Relaxed structures from a DFT study of interstitial H next to interstitial H in Cu2O (Pn-3m)

They can include metastable forms, forms that only their symmetry keeps from distorting, and reference structures, such as a clean host or a free molecule. Many lattices were held, and may come from another functional. Learned potentials proposed many of the starting structures, and made any amorphous part.

A supercell with the defect (80 Cu, 2 H and 40 O atoms), relaxed in r2SCAN:
122
Lattice="-8.494 4.247 8.494 8.494 -8.494 4.247 8.494 4.247 8.494" pbc="T T T"
Cu 2.141 -0.01 2.222
O 3.161 -1.093 3.31
Cu 6.423 -6.303 4.227
Cu 2.009 -2.277 4.152
Cu 4.245 -4.182 4.295
Cu 4.234 0.024 4.312
Cu 2.151 2.084 4.321
Cu 0.115 -0.028 4.355
O -3.13 1.052 5.334
O 5.324 1.105 5.336
O 5.171 -3.041 5.429
O 1.195 0.978 5.446
Cu 3.583 -2.464 6.273
Cu 8.493 -6.341 6.368
Cu 6.268 -4.166 6.386
Cu 8.45 -2.12 6.404
Cu -2.044 -0.017 6.369
Cu 6.46 0.095 6.378
Cu -4.222 2.106 6.375
Cu 0.032 2.065 6.37
Cu 4.334 2.264 6.378
Cu 2.497 0.233 6.533
H 2.162 -1.838 6.643
O -1.118 3.153 7.308
O 7.36 -5.285 7.363
O -0.953 -1.1 7.386
O -5.316 3.164 7.408
O 7.428 -1.026 7.473
O 3.272 3.293 7.488
O 3.848 -0.506 7.637
Cu 1.831 -2.601 7.959
H 3.395 -1.148 8.225
Cu 4.109 -4.256 8.401
Cu 8.476 -4.275 8.423
Cu -0.038 4.183 8.384
Cu 6.36 -6.364 8.47
Cu 6.396 -2.152 8.508
Cu 10.663 -2.134 8.473
Cu 0.079 -0.016 8.459
Cu 8.528 0.01 8.516
Cu -2.137 2.136 8.455
Cu 2.182 2.215 8.517
Cu -4.285 4.214 8.511
Cu 6.62 2.448 8.596
Cu 4.754 0.601 8.75
O 9.616 -3.272 9.466
O 1.043 -3.237 9.52
O 5.209 -3.204 9.455
O 1.115 1.085 9.512
O -3.192 1.136 9.582
O 9.578 1.069 9.588
O 5.706 1.589 9.943
Cu 6.282 -4.29 10.499
Cu 8.459 -2.282 10.487
Cu 0.025 -2.108 10.547
Cu 2.12 -4.271 10.588
Cu 10.678 -4.237 10.612
Cu 4.229 -2.171 10.618
Cu 12.768 -2.076 10.606
Cu -2.116 0.047 10.595
Cu 10.652 -0.004 10.632
Cu 2.13 0.051 10.637
Cu -0.003 2.081 10.588
Cu 2.03 4.253 10.608
Cu 6.462 0.095 10.708
Cu -4.26 2.154 10.687
Cu 8.568 2.179 10.67
Cu -2.158 4.179 10.65
Cu 6.498 4.36 10.698
Cu 4.314 2.387 10.828
O 7.288 -1.325 11.522
O 3.187 -1.06 11.646
O -1.031 -1.036 11.603
O 11.724 -1.046 11.712
O -1.093 3.089 11.677
O 7.51 3.238 11.76
O 3.042 3.282 11.793
Cu 8.346 -0.251 12.568
Cu 0.116 -4.15 12.722
Cu 6.265 -2.27 12.711
Cu 10.619 -2.153 12.693
Cu -0.009 -0.002 12.723
Cu 4.222 0.011 12.723
Cu 2.066 6.272 12.728
Cu 12.829 -4.13 12.78
Cu 2.161 -2.104 12.762
Cu 2.04 2.127 12.805
Cu -2.219 2.159 12.805
Cu 6.401 2.173 12.792
Cu -0.06 4.169 12.752
Cu 4.199 4.29 12.82
O 9.362 0.847 13.599
O 9.512 -3.245 13.691
O 13.918 -3.107 13.848
O 5.286 1.072 13.778
O 1.017 5.222 13.811
O 1.142 -3.153 13.878
O 5.243 -3.247 13.876
O 1.002 1.033 13.851
Cu 10.439 -0.257 14.674
Cu 8.353 1.955 14.71
Cu 8.448 -2.191 14.772
Cu 6.336 -0.026 14.819
Cu 0.021 6.389 14.818
Cu 4.212 -2.141 14.918
Cu 12.75 -2.125 14.867
Cu 2.089 -0.022 14.891
Cu 4.255 2.134 14.869
Cu 2.121 4.23 14.896
O 7.411 -1.111 15.848
O -0.929 7.605 15.814
O 11.561 -1.153 15.871
O 3.15 -1.069 15.966
O 3.232 3.213 15.951
Cu 6.354 -2.131 16.948
Cu 6.407 2.153 16.934
Cu 8.428 -0.081 16.996
Cu 4.234 0.022 16.977
Cu 4.273 4.287 17.019
Cu 2.136 6.357 16.991
O 5.3 1.129 17.987
Cu 6.412 0.101 19.029
